Relaxed crystal structures

Ca3PbH2 (Cmcm), relaxed in PBE:
{"group": "Cmcm", "cell": {"a": 8.929, "b": 11.44, "c": 5.313}, "sites": [["Ca", "4c", 0, 0.1078, 0.25], ["Ca", "8g", 0.2042, 0.3893, 0.25], ["Pb", "4c", 0, 0.6913, 0.25], ["H", "8e", 0.1515, 0, 0]]}

Li2CaPb (Fm-3m), relaxed in PBE:
{"group": "Fm-3m", "cell": {"a": 7.048}, "sites": [["Pb", "4a", 0, 0, 0], ["Ca", "4b", 0.5, 0.5, 0.5], ["Li", "8c", 0.25, 0.25, 0.25]]}

LiYPdPb (F-43m), relaxed in PBE:
{"group": "F-43m", "cell": {"a": 6.846}, "sites": [["Pb", "4a", 0, 0, 0], ["Y", "4b", 0.5, 0.5, 0.5], ["Pd", "4c", 0.25, 0.25, 0.25], ["Li", "4d", 0.75, 0.75, 0.75]]}

BaCaPb (Pnma), relaxed in PBE:
{"group": "Pnma", "cell": {"a": 8.973, "b": 5.376, "c": 9.851}, "sites": [["Ba", "4c", 0.0217, 0.25, 0.6814], ["Ca", "4c", 0.144, 0.25, 0.0705], ["Pb", "4c", 0.2739, 0.25, 0.3909]]}

K2PtPb (Cmcm), relaxed in PBE:
{"group": "Cmcm", "cell": {"a": 11.489, "b": 7.579, "c": 6.329}, "sites": [["K", "8g", 0.1671, 0.7143, 0.25], ["Pt", "4a", 0, 0, 0], ["Pb", "4c", 0, 0.2901, 0.25]]}

Ba2PtPb (Cmcm), relaxed in PBE:
{"group": "Cmcm", "cell": {"a": 10.974, "b": 7.325, "c": 7.094}, "sites": [["Ba", "8g", 0.164, 0.7424, 0.25], ["Pt", "4a", 0, 0, 0], ["Pb", "4c", 0, 0.3021, 0.25]]}

KPbAs (P63mc), relaxed in PBE:
{"group": "P6_3mc", "cell": {"a": 4.359, "c": 12.644}, "sites": [["Pb", "2a", 0, 0, 0], ["As", "2b", "1/3", "2/3", 0.3922], ["K", "2b", "1/3", "2/3", 0.7258]]}

LaAgPb (F-43m), relaxed in PBE:
{"group": "F-43m", "cell": {"a": 7.095}, "sites": [["Pb", "4a", 0, 0, 0], ["La", "4b", 0.5, 0.5, 0.5], ["Ag", "4c", 0.25, 0.25, 0.25]]}

Ba2CaPbH2 (Cmcm), relaxed in PBE:
{"group": "Cmcm", "cell": {"a": 10.106, "b": 12.566, "c": 5.669}, "sites": [["Ca", "4c", 0, 0.0908, 0.25], ["Ba", "8g", 0.204, 0.3798, 0.25], ["Pb", "4c", 0, 0.7113, 0.25], ["H", "8e", 0.1366, 0, 0]]}
